Relaxed structures: P63/mmc Mg(10-10) on I-42m Cu2ZnGeS4(103)

6 cells of Mg(10-10) on 2 of Cu2ZnGeS4(103), with [0001] along [010]; the film is strained by +0.8% and +0.5% in the plane and −0.4% along its normal. The learned potential PET-MAD placed the film on the substrate, for up to three pairs of terminations. DFT then relaxed up to 6 Å on each side of the interface, with the rest of the substrate held and the rest of the film rigid, and the same atoms of each slab alone.

The interface (Cu32Ge16Mg60S64Zn16), relaxed in r2SCAN+rVV10:
188
Lattice="5.2623 0 0 0 19.0045 0 0 0 50.4" pbc="T T F"
S 3.653 4.851 7.363
S 1.022 14.353 7.363
S 3.769 1.146 7.764
S 1.138 10.648 7.764
Cu 5.155 6.227 7.911
Cu 2.524 15.729 7.911
Zn 4.83 3.009 8.245
Zn 2.199 12.511 8.245
S 1.455 7.2 8.932
S 4.087 16.703 8.932
Cu 2.341 9.333 8.95
Cu 4.972 18.835 8.95
Ge 2.563 5.247 9.283
Ge 5.194 14.749 9.283
S 1.371 3.37 9.67
S 4.002 12.872 9.67
Cu 2.879 1.551 9.798
Cu 0.248 11.054 9.798
S 3.969 9.354 10.416
S 1.337 18.856 10.416
Zn 5.224 7.426 10.763
Zn 2.593 16.928 10.763
S 3.902 5.521 11.094
S 1.271 15.023 11.094
Cu 0.005 3.727 11.455
Cu 2.636 13.229 11.455
S 3.969 1.894 11.794
S 1.337 11.396 11.794
Ge 0.002 0.103 12.211
Ge 2.633 9.605 12.211
S 1.355 7.786 12.614
S 3.986 17.288 12.614
Cu 2.631 5.937 12.939
Cu 0 15.439 12.939
S 1.276 4.153 13.308
S 3.907 13.655 13.308
Zn 2.631 2.278 13.671
Zn 0 11.781 13.671
S 1.276 0.404 14.035
S 3.907 9.906 14.035
Cu 0 8.122 14.404
Cu 2.631 17.625 14.404
S 3.986 6.273 14.729
S 1.355 15.775 14.729
Ge 0 4.464 15.136
Ge 2.631 13.966 15.136
S 3.986 2.655 15.544
S 1.355 12.157 15.544
Cu 0 0.806 15.869
Cu 2.631 10.308 15.869
S 1.276 8.524 16.238
S 3.907 18.027 16.238
Zn 2.631 6.65 16.601
Zn 0 16.152 16.601
S 1.276 4.775 16.964
S 3.907 14.277 16.964
Cu 2.631 2.991 17.334
Cu 0 12.494 17.334
S 1.355 1.142 17.659
S 3.986 10.645 17.659
Ge 0 8.835 18.066
Ge 2.631 18.338 18.066
S 3.986 7.026 18.473
S 1.355 16.529 18.473
Cu 0 5.177 18.798
Cu 2.631 14.68 18.798
S 3.907 3.394 19.167
S 1.276 12.896 19.167
Zn 0 1.519 19.531
Zn 2.631 11.021 19.531
S 1.276 9.146 19.894
S 3.907 18.649 19.894
Cu 2.631 7.363 20.263
Cu 0 16.865 20.263
S 1.355 5.514 20.588
S 3.986 15.016 20.588
Ge 2.631 3.705 20.996
Ge 0 13.207 20.996
S 1.355 1.895 21.403
S 3.986 11.398 21.403
Cu 2.631 0.046 21.728
Cu 0 9.549 21.728
S 3.907 7.765 22.097
S 1.276 17.267 22.097
Zn 0 5.89 22.46
Zn 2.631 15.393 22.46
S 3.907 4.016 22.824
S 1.276 13.518 22.824
Cu 0 2.232 23.193
Cu 2.631 11.734 23.193
S 3.986 0.383 23.518
S 1.355 9.885 23.518
Ge 2.631 8.076 23.925
Ge 0 17.578 23.925
S 1.355 6.267 24.333
S 3.986 15.769 24.333
Cu 5.232 13.913 24.619
Cu 2.638 4.412 24.682
S 1.283 2.608 25.037
S 3.917 12.123 25.021
Zn 2.665 0.757 25.432
Zn 0.022 10.256 25.392
S 3.933 8.395 25.747
S 1.247 17.926 25.758
Cu 2.554 16.128 26.039
Cu 5.239 6.593 26.125
S 1.337 14.259 26.387
S 4.028 4.699 26.47
Ge 2.617 12.467 26.827
Ge 0.017 2.868 26.883
S 1.394 10.641 27.269
S 3.925 1.142 27.387
Cu 0.012 18.319 27.628
Cu 2.725 8.767 27.662
S 3.874 16.538 27.804
S 1.386 6.871 27.862
Zn 5.139 14.645 28.135
Zn 2.622 5.026 28.291
S 1.287 3.129 28.738
S 3.783 12.847 28.735
Cu 5.072 11.058 28.845
S 4.398 8.969 29.346
S 1.393 18.596 29.416
Cu 2.866 1.421 29.551
Ge 1.409 8.292 29.718
Ge 2.782 16.78 29.804
S 1.045 15.082 30.131
S 3.605 5.259 30.352
Mg 4.92 3.277 30.658
Mg 4.877 0.392 31.142
Mg 4.665 7.167 31.343
Mg 4.716 13.201 31.32
Mg 4.568 10.198 31.5
Mg 4.797 16.366 31.623
Mg 2.29 2.15 32.148
Mg 2.022 5.368 32.249
Mg 1.988 11.622 32.299
Mg 1.979 8.558 32.42
Mg 2.233 14.714 32.376
Mg 2.235 18.09 32.37
Mg 4.937 2.247 33.913
Mg 4.794 5.371 34.116
Mg 4.677 8.531 34.127
Mg 4.856 18.089 34.094
Mg 4.684 11.707 34.167
Mg 4.778 14.823 34.192
Mg 2.225 0.665 35.029
Mg 2.23 3.769 34.977
Mg 2.169 16.445 35.025
Mg 2.135 6.923 35.055
Mg 2.093 10.109 35.102
Mg 2.106 13.237 35.078
Mg 4.793 0.613 36.898
Mg 4.793 3.78 36.898
Mg 4.793 6.947 36.898
Mg 4.793 10.115 36.898
Mg 4.793 13.282 36.898
Mg 4.793 16.45 36.898
Mg 2.162 2.196 37.801
Mg 2.162 5.364 37.801
Mg 2.162 8.531 37.801
Mg 2.162 11.699 37.801
Mg 2.162 14.866 37.801
Mg 2.162 18.034 37.801
Mg 4.797 2.197 39.656
Mg 4.797 5.364 39.656
Mg 4.797 8.531 39.656
Mg 4.797 11.699 39.656
Mg 4.797 14.866 39.656
Mg 4.797 18.034 39.656
Mg 2.166 0.612 40.488
Mg 2.166 3.78 40.488
Mg 2.166 6.947 40.488
Mg 2.166 10.114 40.488
Mg 2.166 13.282 40.488
Mg 2.166 16.449 40.488
Mg 4.799 0.61 42.426
Mg 4.799 3.777 42.426
Mg 4.799 6.945 42.426
Mg 4.799 10.112 42.426
Mg 4.799 13.279 42.426
Mg 4.799 16.447 42.426
Mg 2.168 2.194 43.16
Mg 2.168 5.362 43.16
Mg 2.168 8.529 43.16
Mg 2.168 11.697 43.16
Mg 2.168 14.864 43.16
Mg 2.168 18.031 43.16

The strained slab of P63/mmc Mg(10-10) alone (Mg60), relaxed in r2SCAN+rVV10:
60
Lattice="5.2623 0 0 0 19.0045 0 0 0 25.6" pbc="T T F"
Mg 4.816 0.627 6.99
Mg 4.816 3.794 6.99
Mg 4.816 6.962 6.99
Mg 4.816 10.129 6.99
Mg 4.816 13.296 6.99
Mg 4.816 16.464 6.99
Mg 2.184 2.209 7.724
Mg 2.184 5.377 7.724
Mg 2.184 8.544 7.724
Mg 2.184 11.712 7.724
Mg 2.184 14.879 7.724
Mg 2.184 18.047 7.724
Mg 4.812 2.212 9.661
Mg 4.812 5.38 9.661
Mg 4.812 8.547 9.661
Mg 4.812 11.714 9.661
Mg 4.812 14.882 9.661
Mg 4.812 18.049 9.661
Mg 2.18 0.628 10.494
Mg 2.18 3.796 10.494
Mg 2.18 6.963 10.494
Mg 2.18 10.131 10.494
Mg 2.18 13.298 10.494
Mg 2.18 16.465 10.494
Mg 4.808 0.627 12.347
Mg 4.808 3.795 12.347
Mg 4.808 6.962 12.347
Mg 4.808 10.129 12.347
Mg 4.808 13.297 12.347
Mg 4.808 16.464 12.347
Mg 2.177 2.211 13.251
Mg 2.177 5.378 13.251
Mg 2.177 8.546 13.251
Mg 2.177 11.713 13.251
Mg 2.177 14.881 13.251
Mg 2.177 18.048 13.251
Mg 4.812 2.211 15.106
Mg 4.812 5.379 15.106
Mg 4.812 8.546 15.106
Mg 4.812 11.713 15.106
Mg 4.812 14.881 15.106
Mg 4.812 18.048 15.106
Mg 2.18 0.627 15.937
Mg 2.18 3.794 15.937
Mg 2.18 6.962 15.937
Mg 2.18 10.129 15.937
Mg 2.18 13.296 15.937
Mg 2.18 16.464 15.937
Mg 4.813 0.624 17.876
Mg 4.813 3.792 17.876
Mg 4.813 6.959 17.876
Mg 4.813 10.127 17.876
Mg 4.813 13.294 17.876
Mg 4.813 16.461 17.876
Mg 2.183 2.209 18.61
Mg 2.183 5.376 18.61
Mg 2.183 8.544 18.61
Mg 2.183 11.711 18.61
Mg 2.183 14.878 18.61
Mg 2.183 18.046 18.61

The interface (Cu32Ge16Mg60S64Zn16), relaxed in r2SCAN+rVV10:
188
Lattice="5.2623 0 0 0 19.0045 0 0 0 50.4" pbc="T T F"
S 1.319 7.01 7.293
S 3.95 16.512 7.293
S 1.392 3.36 7.801
S 4.023 12.863 7.801
Ge 2.186 5.314 8.218
Ge 4.817 14.816 8.218
S 3.788 9.33 8.702
S 1.157 18.833 8.702
Cu 2.311 1.719 8.932
Cu 4.942 11.221 8.932
Zn 5.191 7.542 9.073
Zn 2.56 17.045 9.073
S 3.967 5.508 9.502
S 1.335 15.011 9.502
Cu 0.205 3.74 9.72
Cu 2.836 13.242 9.72
S 4.059 1.957 10.23
S 1.427 11.459 10.23
Ge 0.003 0.08 10.57
Ge 2.634 9.582 10.57
S 1.329 7.798 10.99
S 3.96 17.3 10.99
Cu 2.632 5.965 11.31
Cu 0.001 15.467 11.31
S 1.29 4.161 11.7
S 3.922 13.664 11.7
Zn 2.634 2.27 12.057
Zn 0.003 11.772 12.057
S 1.273 0.401 12.419
S 3.904 9.903 12.419
Cu 0 8.122 12.793
Cu 2.631 17.625 12.793
S 3.986 6.273 13.118
S 1.355 15.775 13.118
Ge 0 4.464 13.525
Ge 2.631 13.966 13.525
S 3.986 2.655 13.933
S 1.355 12.157 13.933
Cu 0 0.806 14.258
Cu 2.631 10.308 14.258
S 1.276 8.524 14.627
S 3.907 18.027 14.627
Zn 2.631 6.65 14.99
Zn 0 16.152 14.99
S 1.276 4.775 15.353
S 3.907 14.277 15.353
Cu 2.631 2.991 15.723
Cu 0 12.494 15.723
S 1.355 1.142 16.048
S 3.986 10.645 16.048
Ge 0 8.835 16.455
Ge 2.631 18.338 16.455
S 3.986 7.026 16.862
S 1.355 16.529 16.862
Cu 0 5.177 17.187
Cu 2.631 14.68 17.187
S 3.907 3.394 17.557
S 1.276 12.896 17.557
Zn 0 1.519 17.92
Zn 2.631 11.021 17.92
S 1.276 9.146 18.283
S 3.907 18.649 18.283
Cu 2.631 7.363 18.652
Cu 0 16.865 18.652
S 1.355 5.514 18.977
S 3.986 15.016 18.977
Ge 2.631 3.705 19.385
Ge 0 13.207 19.385
S 1.355 1.895 19.792
S 3.986 11.398 19.792
Cu 2.631 0.046 20.117
Cu 0 9.549 20.117
S 3.907 7.765 20.486
S 1.276 17.267 20.486
Zn 0 5.89 20.85
Zn 2.631 15.393 20.85
S 3.907 4.016 21.213
S 1.276 13.518 21.213
Cu 0 2.232 21.582
Cu 2.631 11.734 21.582
S 3.986 0.383 21.907
S 1.355 9.885 21.907
Ge 2.631 8.076 22.314
Ge 0 17.578 22.314
S 1.355 6.267 22.722
S 3.986 15.769 22.722
Cu 2.631 4.418 23.047
Cu 0 13.92 23.047
S 1.276 2.634 23.416
S 3.907 12.136 23.416
Zn 2.631 0.759 23.779
Zn 0 10.262 23.779
S 3.907 8.387 24.143
S 1.276 17.889 24.143
Cu 0 6.603 24.512
Cu 2.631 16.106 24.512
S 3.986 4.754 24.837
S 1.355 14.257 24.837
Ge 0.011 2.958 25.248
Ge 2.631 12.447 25.247
S 3.978 1.162 25.658
S 1.3 10.697 25.66
Cu 2.637 8.922 25.946
Cu 0.032 18.362 25.995
S 1.386 7.079 26.265
S 3.98 16.525 26.264
Zn 5.234 14.605 26.65
Zn 2.681 5.237 26.83
S 1.273 3.271 27.111
S 3.894 12.789 27.11
Cu 2.735 1.505 27.546
Cu 0.026 11.015 27.507
Ge 4.753 7.103 27.615
S 3.882 9.278 27.787
S 1.429 18.623 27.772
Ge 2.696 16.805 28.059
S 1.381 14.993 28.498
Cu 4.908 3.469 28.588
Cu 2.596 13.132 28.948
S 3.338 4.948 29.198
S 4.105 1.496 29.428
S 1.255 11.362 29.397
Zn 2.445 9.294 29.654
S 0.695 7.588 29.77
Zn 0.681 0.06 29.949
S 3.987 16.974 29.927
Cu 0.241 15.242 30.432
Cu 1.657 5.606 30.516
Mg 4.615 12.483 30.531
Mg 3.352 3.205 31.085
Mg 2.959 14.962 31.092
Mg 4.309 6.212 31.193
Mg 3.282 18.992 31.275
Mg 4.521 9.32 31.383
Mg 1.897 11.177 31.91
Mg 1.797 7.712 32.253
Mg 0.847 17.206 32.288
Mg 0.853 1.392 32.387
Mg 1.012 4.431 32.622
Mg 0.697 14.13 32.692
Mg 4.181 11.2 33.883
Mg 3.598 1.623 34.053
Mg 3.722 4.766 34.145
Mg 4.127 7.896 34.145
Mg 3.609 17.437 34.115
Mg 3.521 14.304 34.263
Mg 1.438 9.513 34.878
Mg 1.243 6.307 35.139
Mg 1.061 18.955 35.119
Mg 1.09 3.088 35.214
Mg 1.236 12.595 35.169
Mg 1.024 15.851 35.186
Mg 3.802 0 36.958
Mg 3.802 3.168 36.958
Mg 3.802 6.335 36.958
Mg 3.802 9.503 36.958
Mg 3.802 12.67 36.958
Mg 3.802 15.838 36.958
Mg 1.171 1.584 37.861
Mg 1.171 4.752 37.861
Mg 1.171 7.919 37.861
Mg 1.171 11.086 37.861
Mg 1.171 14.254 37.861
Mg 1.171 17.421 37.861
Mg 3.806 1.585 39.717
Mg 3.806 4.752 39.717
Mg 3.806 7.919 39.717
Mg 3.806 11.087 39.717
Mg 3.806 14.254 39.717
Mg 3.806 17.422 39.717
Mg 1.174 0 40.548
Mg 1.174 3.167 40.548
Mg 1.174 6.335 40.548
Mg 1.174 9.502 40.548
Mg 1.174 12.67 40.548
Mg 1.174 15.837 40.548
Mg 3.808 3.165 42.486
Mg 3.808 6.332 42.486
Mg 3.808 9.5 42.486
Mg 3.808 12.667 42.486
Mg 3.808 15.835 42.486
Mg 3.808 19.002 42.486
Mg 1.177 1.582 43.22
Mg 1.177 4.75 43.22
Mg 1.177 7.917 43.22
Mg 1.177 11.084 43.22
Mg 1.177 14.252 43.22
Mg 1.177 17.419 43.22
